Relaxed point defects in Rb2PdGeO4 (P42/n)

Each is one defect in a periodic cell, named by the atoms that it adds and removes. Nearby atoms may have rearranged, and its site needn't be the most stable one. Unless it was free, the lattice is the bulk crystal's, which may come from another functional.

O in place of one Ge atom (Ge15O65Pd16Rb32, charge -1, atomic moments summing to 0.9 μB), loosely relaxed in r2SCAN:
128
Lattice="0 0 12.3563 14.7619 0 0 0 14.7619 0" pbc="T T T"
Pd 0.068 14.727 0.303
O 12.841 2.612 0.361
Pd 11.092 3.633 0.394
O 9.331 4.657 0.361
O 12.135 5.406 0.429
O 10.007 1.891 0.46
O 5.65 7.357 0.946
O 7.797 9.005 0.978
Rb 4.509 0.259 1.145
Rb 2.646 6.954 1.064
Ge 5.984 9.135 1.097
Rb 0.357 10.088 1.088
Rb 7.12 12.209 1.114
O 1.663 0.496 1.184
O 2.257 12.735 1.187
O 14.152 13.193 1.205
Rb 6.968 4.7 1.923
Ge 12.886 5.887 1.946
Rb 9.904 7.088 1.945
O 13.005 7.71 1.945
Ge 9.193 1.531 1.98
Rb 12.171 0.349 2.05
O 7.4 1.808 2.058
Rb 0.348 2.799 2.055
O 14.67 5.618 2.097
O 9.086 14.475 2.093
O 2.105 11.881 2.349
O 5.623 9.883 2.648
Pd 3.822 10.924 2.641
O 2.776 9.173 2.724
O 4.792 12.713 2.714
Pd 7.33 0.018 3.11
Pd 14.724 7.438 3.053
O 12.018 5.524 3.448
O 9.982 2.009 3.49
Pd 10.997 3.767 3.498
O 9.229 4.822 3.527
O 12.756 2.74 3.561
Rb 14.428 12.226 3.896
Rb 2.379 14.376 3.865
O 0.079 9.279 4.008
O 5.561 0.298 4.128
O 1.628 7.082 4.21
Rb 4.849 7.649 4.198
Ge 1.841 8.891 4.202
O 7.306 13.008 4.196
Ge 5.501 13.241 4.238
Rb 7.809 10.085 4.284
O 12.903 0.126 5.138
O 0.248 1.797 5.08
Ge 13.19 1.915 5.054
Rb 7.644 2.565 5.11
Rb 14.447 4.887 5.079
Ge 8.843 5.589 5.063
Rb 12.066 7.802 5.076
Rb 10.024 14.397 5.078
O 7.026 5.707 5.167
O 9.144 7.374 5.211
O 2.6 9.32 5.733
O 4.679 12.844 5.742
O 5.408 10.075 5.803
Pd 3.64 11.085 5.764
O 1.883 12.093 5.778
Pd 14.729 0.041 6.113
Pd 7.344 7.427 6.246
O 9.278 4.729 6.545
O 10.016 1.965 6.607
O 12.807 2.727 6.582
Pd 11.048 3.73 6.584
O 12.093 5.497 6.627
O 1.773 14.738 7.124
Rb 7.05 12.27 7.243
O 14.417 13.08 7.186
Rb 4.615 0.403 7.251
Rb 2.625 7.009 7.27
O 5.534 7.49 7.254
O 7.634 9.171 7.298
Ge 5.808 9.284 7.333
Rb 0.248 9.98 7.269
Ge 1.468 12.959 7.273
Ge 9.244 1.516 8.123
Ge 12.916 5.853 8.143
O 9.086 14.46 8.103
Rb 12.243 0.257 8.178
Rb 0.402 2.637 8.169
Rb 6.986 4.71 8.202
O 14.711 5.59 8.216
Rb 9.921 7.048 8.208
O 13.01 7.675 8.246
O 7.462 1.837 8.261
O 5.398 10.099 8.838
O 1.862 12.191 8.819
O 2.639 9.363 8.873
Pd 3.629 11.135 8.871
O 4.637 12.889 8.903
Pd 7.387 0.002 9.223
Pd 0.005 7.378 9.272
O 10.107 1.846 9.632
O 12.123 5.377 9.649
O 12.89 2.549 9.738
Pd 11.133 3.595 9.671
O 9.362 4.623 9.67
O 7.33 12.933 10.184
O 5.691 0.303 10.349
O 1.765 7.077 10.291
Rb 4.852 7.684 10.331
O 0.065 9.173 10.322
Rb 7.798 10.046 10.304
Ge 1.856 8.898 10.391
Ge 5.552 13.248 10.376
Rb 14.426 12.189 10.63
Rb 2.499 14.441 10.574
Ge 13.314 1.717 11.25
Ge 8.951 5.436 11.175
O 7.126 5.565 11.187
O 9.243 7.228 11.233
O 0.353 1.645 11.299
Rb 7.657 2.461 11.281
Rb 14.449 4.743 11.256
Rb 12.146 7.75 11.269
Rb 10.106 14.35 11.279
O 12.995 14.713 11.353
O 2.679 9.276 11.901
O 4.843 12.784 11.913
O 5.553 9.983 11.959
Pd 3.79 11.018 11.993
Pd 7.44 7.3 12.246
O 2.098 12.016 12.277

Rb in place of one O atom (Ge16O63Pd16Rb33, charge +1), loosely relaxed in r2SCAN:
128
Lattice="0 0 12.3563 14.7619 0 0 0 14.7619 0" pbc="T T T"
Pd 0.183 14.61 0.217
O 9.344 4.667 0.345
O 10.063 1.91 0.414
Pd 11.106 3.668 0.415
O 12.125 5.444 0.445
O 12.877 2.66 0.504
Rb 0.14 9.812 0.768
O 5.58 7.404 0.914
Rb 4.786 0.475 0.951
Rb 2.702 7.069 1.072
O 7.66 9.065 1.111
Ge 5.828 9.201 1.098
Rb 7.04 12.21 1.056
O 2.008 14.557 1.107
Ge 1.903 12.71 1.214
O 0.024 12.837 1.256
Ge 9.201 1.535 1.901
Rb 7.003 4.744 1.942
O 9.047 14.477 1.944
Rb 12.206 0.26 2.024
O 7.416 1.851 1.994
O 14.731 5.604 1.98
Ge 12.927 5.833 1.96
Rb 9.931 7.092 1.977
Rb 0.411 2.661 2.079
O 12.989 7.653 2.099
Pd 3.41 11.373 2.505
O 2.151 9.768 2.614
O 5.231 9.942 2.568
O 4.663 12.973 2.611
Pd 7.322 0.047 3.011
Pd 0.013 7.364 3.069
O 10 1.93 3.429
Pd 11.078 3.639 3.49
O 9.351 4.733 3.484
O 12.163 5.347 3.479
O 12.796 2.521 3.593
O 1.884 7.154 3.913
Rb 14.663 11.865 3.891
Rb 7.675 10.035 4.02
O 7.261 12.998 4.028
O 5.628 0.372 4.143
Ge 1.806 8.955 4.145
Ge 5.478 13.316 4.144
Rb 2.507 14.602 4.139
Rb 4.861 7.63 4.159
O 14.756 9.028 4.317
Ge 8.951 5.528 5.003
Rb 12.119 7.716 5.038
Rb 9.794 14.494 4.98
O 0.219 1.549 5.121
Ge 13.172 1.759 5.126
Rb 7.642 2.585 5.069
Rb 14.44 4.798 5.091
O 7.132 5.648 5.07
O 9.249 7.314 5.107
O 12.792 14.734 5.334
O 2.746 9.283 5.599
O 5.493 10.094 5.737
Pd 3.723 11.068 5.658
O 1.931 12.036 5.701
O 4.684 12.871 5.652
Pd 7.443 7.392 6.113
Pd 14.688 14.62 6.201
O 9.36 4.703 6.516
O 10.098 1.94 6.574
O 12.877 2.677 6.608
Pd 11.115 3.703 6.593
O 12.151 5.461 6.647
Rb 11.95 12.396 6.661
O 5.633 7.463 7.122
O 7.749 9.143 7.146
Rb 7.064 12.234 7.141
O 1.763 14.613 7.125
Rb 2.75 6.974 7.221
Ge 5.93 9.247 7.232
Rb 0.413 9.799 7.221
Ge 1.559 12.822 7.242
Rb 4.736 0.398 7.255
O 14.473 12.856 7.275
Ge 9.331 1.498 8.094
Rb 9.956 7.059 8.14
O 9.274 14.424 8.104
O 7.547 1.765 8.184
Rb 0.454 2.676 8.181
Rb 7.072 4.722 8.158
O 14.752 5.555 8.22
Ge 12.964 5.854 8.157
O 13.065 7.673 8.23
Rb 12.338 0.523 8.394
O 2.79 9.28 8.802
O 5.549 10.04 8.757
Pd 3.779 11.05 8.777
O 2.003 12.061 8.755
O 4.759 12.825 8.803
Pd 0.07 7.361 9.244
Pd 7.503 14.708 9.174
O 10.157 1.891 9.615
Pd 11.189 3.651 9.721
O 9.427 4.71 9.692
O 12.182 5.411 9.682
O 13.001 2.611 9.906
O 5.779 0.276 10.224
O 0.166 9.182 10.22
O 7.407 12.903 10.175
O 1.823 7.062 10.263
Rb 4.943 7.652 10.285
Ge 1.958 8.88 10.312
Rb 7.832 10.02 10.339
Ge 5.622 13.221 10.297
Rb 14.512 12.117 10.386
Rb 2.593 14.41 10.362
Rb 7.732 2.524 11.192
Ge 8.97 5.52 11.196
O 7.153 5.654 11.196
Rb 12.108 7.726 11.228
Rb 14.523 4.833 11.312
O 9.256 7.309 11.338
Rb 10.073 14.343 11.294
Ge 13.388 1.77 11.42
O 0.432 1.63 11.548
O 13.087 14.743 11.542
O 2.73 9.304 11.832
Pd 3.781 11.06 11.837
O 4.816 12.84 11.811
O 5.534 10.042 11.918
O 2.041 12.079 11.889
Pd 7.416 7.367 12.323

Rb in place of one O atom (Ge16O63Pd16Rb33, charge -1), loosely relaxed in r2SCAN:
128
Lattice="0 0 12.3563 14.7619 0 0 0 14.7619 0" pbc="T T T"
Pd 7.398 7.375 0.037
Pd 0.015 14.741 0.029
O 12.917 2.696 0.41
Pd 11.14 3.681 0.437
O 9.363 4.665 0.408
O 10.135 1.892 0.454
O 12.169 5.45 0.496
O 5.576 7.478 1.033
Rb 4.726 0.418 1.061
O 7.702 9.119 1.077
Ge 5.887 9.267 1.122
Rb 0.369 9.864 1.094
Rb 7.096 12.255 1.09
O 14.428 13.002 1.109
O 1.787 14.685 1.11
Rb 2.713 7.005 1.151
Ge 1.495 12.896 1.217
Rb 11.507 11.548 1.397
Ge 9.327 1.493 1.968
O 7.545 1.822 2.049
Rb 0.466 2.689 2.003
Rb 7.052 4.705 2.035
Ge 12.974 5.853 2.01
Rb 9.955 7.084 2.042
O 13.11 7.67 2.025
O 9.18 14.435 2.029
Rb 12.337 0.409 2.093
O 0.002 5.554 2.159
O 5.478 10.092 2.627
Pd 3.701 11.115 2.747
O 4.674 12.893 2.729
O 2.724 9.342 2.821
O 1.906 12.131 2.755
Pd 7.426 0.023 3.068
Pd 0.043 7.396 3.143
O 10.173 1.889 3.476
Pd 11.169 3.663 3.546
O 12.135 5.453 3.519
O 12.98 2.653 3.649
O 9.384 4.671 3.565
O 5.674 0.382 4.094
Rb 4.861 7.757 4.149
O 0.024 9.232 4.063
O 7.305 13.002 4.111
Rb 2.601 14.637 4.104
Rb 7.825 10.105 4.222
Rb 14.228 12.062 4.183
Ge 5.529 13.327 4.219
O 1.745 7.184 4.316
Ge 1.806 9.013 4.303
Rb 7.764 2.487 5.106
Ge 8.95 5.482 5.073
O 7.128 5.575 5.116
Rb 12.092 7.851 5.098
Rb 10.128 14.275 5.095
O 13.108 0.04 5.228
Ge 13.384 1.828 5.16
Rb 14.49 4.876 5.16
O 9.222 7.267 5.163
O 0.435 1.746 5.293
O 5.347 10.104 5.772
O 4.746 13.002 5.761
O 2.384 9.603 5.855
Pd 3.533 11.34 5.92
Pd 7.393 7.358 6.134
Pd 0.215 14.637 6.177
O 10.114 1.897 6.639
O 12.906 2.676 6.639
Pd 11.136 3.675 6.623
O 9.364 4.663 6.589
O 12.151 5.461 6.676
O 0.086 12.741 6.872
O 5.573 7.467 7.126
O 7.686 9.116 7.128
Ge 1.937 12.65 7.098
O 2.025 14.505 7.09
Rb 2.667 7.106 7.216
Ge 5.868 9.266 7.231
Rb 4.766 0.488 7.33
Rb 7.109 12.24 7.256
Rb 0.074 9.929 7.425
Ge 9.276 1.521 8.143
Rb 12.285 0.296 8.189
O 7.49 1.84 8.245
Rb 0.463 2.658 8.212
Rb 7.029 4.723 8.175
Ge 12.955 5.853 8.193
Rb 9.943 7.108 8.19
O 9.121 14.471 8.206
O 14.739 5.531 8.325
O 13.113 7.665 8.253
O 5.555 10.034 8.792
O 1.984 12.039 8.796
O 2.787 9.261 8.947
Pd 3.758 11.043 8.903
O 4.718 12.846 8.898
Pd 7.397 0.03 9.271
Pd 0.072 7.347 9.332
O 10.111 1.928 9.65
O 12.888 2.661 9.746
Pd 11.107 3.694 9.702
O 9.334 4.728 9.743
O 12.103 5.457 9.694
O 5.657 0.335 10.342
Rb 4.952 7.705 10.313
O 0.151 9.163 10.33
Rb 14.416 12.05 10.349
O 7.33 12.995 10.296
Rb 2.489 14.353 10.282
O 1.798 7.046 10.418
Ge 1.936 8.866 10.442
Rb 7.9 10.092 10.382
Ge 5.543 13.274 10.401
Rb 10.085 14.332 11.185
O 12.988 0.069 11.348
O 0.357 1.707 11.312
Ge 13.299 1.852 11.255
Rb 7.754 2.508 11.312
Rb 14.491 4.86 11.314
Ge 8.927 5.51 11.269
O 7.106 5.614 11.349
Rb 12.106 7.815 11.273
O 9.207 7.293 11.389
O 4.734 12.87 11.915
O 2.721 9.3 11.961
O 5.493 10.102 11.965
Pd 3.721 11.089 11.987
O 1.935 12.07 12.07

Rb in place of one O atom (Ge16O63Pd16Rb33, charge -3), loosely relaxed in r2SCAN:
128
Lattice="0 0 12.3563 14.7619 0 0 0 14.7619 0" pbc="T T T"
Pd 7.353 7.385 0.009
O 10.012 1.936 0.375
O 12.792 2.714 0.351
Pd 11.031 3.707 0.4
O 9.251 4.698 0.382
O 12.062 5.485 0.489
O 5.55 7.452 1.022
Rb 7.069 12.228 1.034
O 14.404 12.998 1.017
O 1.77 14.647 0.994
Rb 4.658 0.459 1.063
O 7.666 9.117 1.096
Ge 5.842 9.233 1.135
Ge 1.454 12.866 1.103
Rb 2.619 6.91 1.151
Rb 0.216 9.924 1.165
Ge 9.249 1.495 1.898
Rb 0.393 2.686 1.896
O 9.099 14.433 1.902
O 7.459 1.787 2.014
Rb 6.905 4.662 2
Ge 12.877 5.872 2.005
Rb 12.248 0.347 2.053
O 14.666 5.604 2.075
Rb 9.855 6.992 2.054
O 12.969 7.695 2.075
O 1.844 12.037 2.611
O 5.419 10.014 2.656
Pd 3.643 11.047 2.685
O 4.69 12.8 2.679
O 2.631 9.296 2.752
Pd 7.388 14.742 3.004
Pd 14.716 7.392 3.145
O 10.086 1.861 3.405
Pd 11.137 3.612 3.518
O 9.307 4.64 3.548
O 12.06 5.438 3.509
O 12.953 2.661 3.587
O 7.321 12.922 4.027
Rb 2.597 14.245 4.035
O 5.668 0.297 4.088
O 1.682 7.112 4.235
Rb 4.769 7.664 4.184
O 14.753 9.195 4.158
Rb 7.724 10.031 4.179
Ge 5.542 13.239 4.172
Ge 1.782 8.941 4.269
Rb 14.255 12.531 4.503
O 12.604 0.025 4.847
Rb 3.422 3.297 4.751
Ge 13.442 1.607 5.022
Rb 9.998 14.311 5.03
Rb 7.774 2.431 5.092
Rb 14.329 4.739 5.118
Ge 8.906 5.442 5.061
O 7.082 5.605 5.108
Rb 12.108 7.75 5.148
O 9.203 7.241 5.172
O 4.766 12.877 5.709
O 2.573 9.398 5.773
O 5.385 10.098 5.789
Pd 3.633 11.164 5.806
Pd 0.817 1.061 5.878
O 1.904 12.241 5.872
Pd 7.37 7.353 6.139
O 12.884 2.588 6.497
O 10.083 1.795 6.622
Pd 11.13 3.57 6.571
O 9.311 4.6 6.559
O 12.104 5.41 6.672
O 5.543 7.447 7.118
O 7.652 9.124 7.179
Rb 7.062 12.22 7.243
Rb 2.571 7.006 7.313
Ge 5.827 9.229 7.266
Rb 0.299 10.026 7.323
Rb 4.685 0.399 7.355
Ge 1.39 13.067 7.39
O 1.918 0.02 7.461
O 14.395 12.847 7.498
Rb 12.518 0.192 7.905
Ge 9.317 1.394 8.146
Rb 6.902 4.583 8.098
O 7.519 1.676 8.234
Ge 12.85 5.862 8.196
Rb 9.841 6.974 8.172
O 9.181 14.336 8.25
O 12.925 7.689 8.259
Rb 0.433 2.786 8.416
O 14.636 5.617 8.356
O 5.424 9.966 8.812
O 1.964 12.162 8.842
O 2.62 9.334 8.945
Pd 3.672 11.083 8.862
O 4.76 12.797 8.877
Pd 14.675 7.426 9.335
Pd 7.442 14.67 9.292
O 10.063 1.877 9.672
O 12.781 2.655 9.712
Pd 11.012 3.661 9.681
O 9.217 4.681 9.723
O 11.986 5.448 9.687
Rb 7.733 9.994 10.333
Rb 14.351 12.112 10.319
O 7.331 12.866 10.337
O 5.716 0.256 10.356
O 1.638 7.116 10.397
Rb 4.762 7.627 10.366
O 14.759 9.233 10.356
Ge 5.543 13.206 10.405
Rb 2.549 14.497 10.352
Ge 1.788 8.934 10.453
Ge 13.184 1.84 11.217
Rb 7.625 2.496 11.236
Ge 8.833 5.513 11.225
O 12.913 0.054 11.341
O 0.243 1.724 11.285
Rb 14.431 4.856 11.332
O 7.022 5.678 11.285
O 9.156 7.302 11.328
Rb 12.028 7.778 11.291
Rb 10.116 14.328 11.251
O 4.7 12.83 11.905
O 2.625 9.293 11.962
O 5.443 10.065 11.982
Pd 3.664 11.058 11.959
O 1.895 12.031 11.963
Pd 14.717 14.743 12.34

Rb in place of one O atom (Ge16O63Pd16Rb33, charge -2, atomic moments summing to 0.3 μB), loosely relaxed in r2SCAN:
128
Lattice="0 0 12.3563 14.7619 0 0 0 14.7619 0" pbc="T T T"
Pd 7.343 7.374 0.011
O 10.01 1.937 0.386
O 12.789 2.714 0.358
Pd 11.031 3.708 0.409
O 9.253 4.698 0.389
O 12.066 5.483 0.496
O 5.537 7.445 1.025
Rb 7.08 12.223 1.042
O 14.411 13.008 1.015
O 1.781 14.65 0.997
Rb 4.665 0.417 1.051
Rb 2.609 6.953 1.136
O 7.661 9.101 1.094
Ge 5.839 9.229 1.135
Ge 1.459 12.866 1.096
Rb 0.203 9.933 1.166
Ge 9.239 1.509 1.908
Rb 0.362 2.683 1.892
O 9.072 14.45 1.918
O 7.448 1.811 2.026
Rb 6.94 4.679 2.01
Ge 12.888 5.863 2.009
Rb 12.239 0.343 2.056
O 14.679 5.588 2.084
Rb 9.87 7.006 2.051
O 12.996 7.684 2.08
O 1.846 12.031 2.601
O 2.635 9.295 2.749
O 5.422 10.015 2.654
Pd 3.646 11.046 2.679
O 4.689 12.802 2.678
Pd 7.365 0.002 3.008
Pd 14.732 7.378 3.147
O 10.086 1.871 3.411
Pd 11.136 3.619 3.526
O 12.062 5.44 3.512
O 12.956 2.674 3.588
O 9.307 4.644 3.55
O 7.314 12.949 4.033
Rb 2.578 14.209 4.032
O 5.635 0.313 4.092
O 1.704 7.107 4.233
Rb 4.773 7.687 4.174
O 14.758 9.179 4.155
Rb 7.729 10.039 4.184
Ge 5.535 13.249 4.172
Ge 1.786 8.939 4.265
Rb 14.248 12.503 4.496
Rb 3.389 3.155 4.744
O 12.651 0.04 4.857
Ge 13.453 1.636 5.024
Rb 10.022 14.312 5.02
Rb 7.797 2.428 5.098
Rb 14.319 4.762 5.126
Ge 8.903 5.438 5.067
O 7.074 5.572 5.122
Rb 12.1 7.758 5.147
O 9.178 7.235 5.174
O 4.765 12.872 5.708
O 2.57 9.399 5.771
O 5.378 10.085 5.787
Pd 3.633 11.16 5.8
Pd 0.835 1.085 5.878
O 1.906 12.24 5.868
Pd 7.349 7.331 6.143
O 12.894 2.597 6.505
O 10.09 1.799 6.624
Pd 11.134 3.573 6.581
O 9.318 4.597 6.563
O 12.102 5.41 6.674
O 5.521 7.43 7.12
O 7.636 9.094 7.173
Rb 7.073 12.206 7.243
Rb 4.703 0.352 7.348
Rb 2.556 7.05 7.303
Ge 5.813 9.215 7.265
Rb 0.285 10.039 7.32
O 1.933 0.032 7.443
Ge 1.398 13.074 7.383
O 14.403 12.873 7.488
Rb 12.5 0.186 7.905
Ge 9.311 1.402 8.144
Rb 6.957 4.59 8.113
O 7.51 1.693 8.226
Ge 12.856 5.856 8.196
Rb 9.853 6.991 8.172
O 9.165 14.347 8.241
O 14.644 5.606 8.349
O 12.938 7.681 8.258
Rb 0.386 2.771 8.421
O 5.423 9.964 8.807
O 1.97 12.173 8.834
O 2.617 9.341 8.938
Pd 3.673 11.086 8.857
O 4.766 12.796 8.873
Pd 14.684 7.418 9.329
Pd 7.431 14.683 9.286
O 10.053 1.881 9.673
O 12.77 2.648 9.717
Pd 11.01 3.661 9.688
O 9.221 4.688 9.727
O 11.993 5.443 9.688
Rb 7.737 10.002 10.336
Rb 14.347 12.111 10.314
O 7.332 12.884 10.333
Rb 2.539 14.474 10.349
O 5.701 0.265 10.353
O 1.655 7.112 10.385
Rb 4.772 7.667 10.367
Ge 1.788 8.934 10.446
O 14.759 9.221 10.35
Ge 5.544 13.21 10.401
Ge 13.184 1.84 11.224
Rb 7.652 2.486 11.243
Ge 8.832 5.511 11.232
O 12.923 0.056 11.349
O 0.246 1.74 11.29
Rb 14.404 4.864 11.329
O 7.016 5.658 11.291
O 9.143 7.3 11.333
Rb 12.025 7.782 11.288
Rb 10.121 14.326 11.25
O 4.708 12.826 11.902
O 2.621 9.298 11.956
O 5.441 10.06 11.982
Pd 3.666 11.059 11.954
O 1.9 12.037 11.955
Pd 14.728 14.75 12.34

Rb in place of one Pd atom (Ge16O64Pd15Rb33, charge -1), relaxed in r2SCAN:
128
Lattice="0 0 12.3563 14.7619 0 0 0 14.7619 0" pbc="T T T"
O 13.488 2.644 0.236
O 8.66 4.736 0.236
Rb 11.072 3.692 0.403
O 9.894 1.253 0.481
O 12.246 6.131 0.482
O 5.429 7.43 0.915
O 1.952 14.711 0.914
Rb 4.815 0.358 1.139
Rb 2.566 7.023 1.143
O 7.623 8.977 1.098
Ge 5.813 9.191 1.113
Ge 1.569 12.951 1.112
O 14.52 13.165 1.099
Rb 0.291 9.938 1.174
Rb 7.091 12.205 1.171
Rb 12.398 0.393 1.839
Rb 9.743 6.989 1.839
Ge 9.229 1.172 2.071
Rb 0.548 2.79 2.134
Rb 6.834 4.592 2.128
Ge 12.913 6.213 2.071
O 7.462 1.595 2.232
O 14.679 5.788 2.233
O 13.059 7.976 2.505
O 9.083 14.17 2.503
O 5.437 9.991 2.641
O 1.944 12.15 2.64
Pd 3.691 11.071 2.701
O 2.665 9.327 2.766
O 4.716 12.816 2.764
O 10.151 1.86 3.44
O 11.991 5.523 3.439
Pd 0.053 7.502 3.376
Pd 7.327 14.643 3.374
O 12.863 2.711 3.502
Pd 11.071 3.691 3.499
O 9.278 4.671 3.5
Rb 4.87 7.629 4.148
Rb 2.511 14.513 4.146
Rb 7.775 10.029 4.17
Rb 14.367 12.114 4.17
O 5.521 0.287 4.289
O 1.859 7.095 4.291
Ge 1.966 8.92 4.342
Ge 5.415 13.223 4.341
O 0.194 9.272 4.412
O 7.187 12.873 4.41
O 0.315 1.75 5.04
Ge 13.253 1.872 5.004
Ge 8.889 5.511 5.003
O 7.065 5.631 5.04
O 12.975 0.087 5.134
Rb 7.756 2.498 5.104
Rb 14.383 4.884 5.103
O 9.166 7.295 5.133
Rb 11.988 7.847 5.172
Rb 10.154 14.297 5.172
O 2.825 9.252 5.836
O 5.498 10.147 5.815
Pd 3.691 11.072 5.826
O 1.883 11.996 5.813
O 4.557 12.891 5.835
Pd 0.024 0.025 6.134
Pd 7.356 7.356 6.134
O 12.851 2.706 6.514
O 9.292 4.677 6.512
O 10.062 1.913 6.622
Pd 11.071 3.691 6.565
O 12.079 5.469 6.623
O 5.531 7.441 7.101
O 1.849 14.702 7.099
O 7.67 9.063 7.233
O 14.473 13.08 7.233
Rb 4.748 0.427 7.32
Rb 2.632 6.954 7.321
Ge 5.85 9.219 7.278
Rb 0.304 9.929 7.262
Rb 7.078 12.214 7.261
Ge 1.531 12.924 7.276
Ge 9.272 1.493 8.14
Rb 0.479 2.727 8.099
Rb 6.902 4.656 8.1
Ge 12.872 5.89 8.139
Rb 12.316 0.357 8.165
O 7.483 1.756 8.248
O 14.661 5.625 8.249
Rb 9.827 7.024 8.163
O 12.969 7.713 8.183
O 9.175 14.432 8.181
O 5.424 9.971 8.812
O 1.957 12.172 8.81
O 2.613 9.351 8.909
Pd 3.691 11.071 8.867
O 4.769 12.792 8.907
Pd 14.701 7.432 9.267
Pd 7.443 14.711 9.266
O 10.132 1.901 9.632
Pd 11.072 3.692 9.617
O 12.012 5.482 9.632
O 12.9 2.715 9.655
O 9.244 4.667 9.653
Rb 4.698 7.681 10.301
O 14.756 9.238 10.297
Rb 7.745 9.994 10.316
Rb 14.398 12.147 10.315
O 7.387 12.905 10.295
Rb 2.684 14.46 10.3
O 5.731 0.253 10.352
O 1.651 7.128 10.353
Ge 1.783 8.947 10.418
Ge 5.598 13.195 10.417
O 0.552 1.48 10.776
O 6.829 5.898 10.778
Rb 11.883 7.992 10.993
Rb 10.26 14.152 10.992
Ge 13.549 1.838 11.057
Ge 8.595 5.542 11.057
O 13.097 0.065 11.199
O 9.044 7.315 11.197
Rb 7.768 2.343 11.368
Rb 14.374 5.041 11.37
O 2.602 9.327 11.931
O 4.779 12.815 11.929
O 5.458 10.084 11.982
Pd 3.691 11.072 11.96
O 1.922 12.059 11.981
Pd 7.22 7.389 12.189
Pd 0.161 14.752 12.189

Pd in place of one O atom (Ge16O63Pd17Rb32, charge -2), loosely relaxed in r2SCAN:
128
Lattice="0 0 12.3563 14.7619 0 0 0 14.7619 0" pbc="T T T"
Pd 0.029 14.702 0.059
O 12.845 2.609 0.331
O 9.334 4.639 0.342
O 10.026 1.862 0.444
Pd 11.092 3.623 0.379
O 12.143 5.395 0.405
O 7.774 9.047 0.836
O 5.643 7.394 0.886
Ge 5.964 9.182 1.02
Rb 4.667 0.377 1.095
Rb 2.709 6.964 1.115
Rb 0.232 9.934 1.129
O 14.428 13.02 1.113
O 1.764 14.704 1.14
Rb 7.132 12.212 1.157
Ge 1.5 12.887 1.482
Rb 0.386 2.648 1.944
Rb 6.949 4.728 1.931
Ge 12.926 5.837 1.922
Rb 9.932 7.112 1.918
O 13.064 7.653 1.941
Rb 12.207 0.251 1.974
Ge 9.196 1.514 1.961
O 7.407 1.833 2.054
O 14.709 5.535 2.07
O 9.038 14.465 2.07
O 5.666 9.946 2.563
O 2.749 9.28 2.734
Pd 3.795 11.044 2.731
O 4.772 12.833 2.726
Pd 7.316 0.052 3.132
Pd 0.004 7.365 3.077
O 12.053 5.476 3.422
O 10.011 1.968 3.465
O 12.778 2.687 3.48
Pd 11.024 3.728 3.465
O 9.268 4.795 3.503
Pd 1.809 12.247 3.714
O 0.059 9.182 4.084
O 5.571 0.364 4.207
Rb 2.644 0.495 4.153
O 1.709 7.082 4.181
Rb 4.874 7.726 4.158
Ge 1.85 8.908 4.214
O 7.27 13.052 4.218
Rb 7.883 10.109 4.263
Ge 5.468 13.299 4.276
Rb 13.557 12.071 4.359
O 0.243 1.767 4.99
Ge 13.181 1.867 4.987
Ge 8.869 5.561 5.038
Rb 12.073 7.816 5.046
O 12.882 0.083 5.069
Rb 7.637 2.573 5.107
Rb 14.473 4.836 5.054
O 7.052 5.681 5.114
Rb 9.959 14.327 5.063
O 9.166 7.342 5.194
O 2.68 9.269 5.737
O 5.492 10.087 5.823
Pd 3.702 11.038 5.799
O 1.885 11.938 5.841
O 4.677 12.846 5.786
Pd 14.752 14.759 6.026
Pd 7.361 7.393 6.214
O 12.815 2.672 6.523
O 9.294 4.699 6.526
O 10.004 1.921 6.609
Pd 11.054 3.685 6.56
O 12.115 5.445 6.592
O 1.835 14.698 7.045
O 14.444 13.051 7.141
O 5.544 7.465 7.219
Rb 2.666 6.939 7.255
O 7.674 9.103 7.319
Ge 5.859 9.248 7.34
Rb 0.257 9.917 7.277
Rb 7.115 12.242 7.257
Ge 1.487 12.942 7.265
Rb 4.706 0.419 7.36
Rb 12.243 0.217 8.128
Ge 9.243 1.485 8.137
Rb 0.442 2.622 8.104
Ge 12.938 5.819 8.106
Rb 6.965 4.693 8.184
O 14.731 5.537 8.205
Rb 9.943 7.078 8.178
O 13.053 7.636 8.19
O 9.088 14.431 8.163
O 7.461 1.8 8.298
O 5.425 10.054 8.845
O 1.886 12.16 8.796
O 2.653 9.332 8.903
Pd 3.659 11.095 8.882
O 4.685 12.841 8.935
Pd 0.024 7.34 9.247
Pd 7.391 14.736 9.283
O 10.129 1.841 9.628
Pd 11.139 3.599 9.644
O 9.368 4.614 9.65
O 12.131 5.373 9.616
O 12.909 2.563 9.678
O 1.761 7.063 10.322
Rb 4.826 7.657 10.318
O 0.047 9.134 10.283
Rb 7.843 10.054 10.325
O 7.334 12.92 10.277
O 5.686 0.272 10.4
Ge 1.839 8.884 10.413
Ge 5.551 13.212 10.437
Rb 14.394 12.039 10.531
Rb 2.542 14.366 10.515
Ge 13.311 1.759 11.199
Rb 14.505 4.771 11.24
Ge 8.952 5.424 11.156
O 7.129 5.534 11.175
O 9.25 7.209 11.21
Rb 12.129 7.768 11.225
Rb 10.102 14.275 11.239
O 0.361 1.678 11.294
Rb 7.66 2.471 11.284
O 13.003 14.742 11.297
O 2.593 9.306 11.945
O 5.435 10.034 11.916
Pd 3.669 11.067 12.048
O 4.767 12.807 11.96
Pd 7.43 7.305 12.192
O 1.942 12.098 12.251
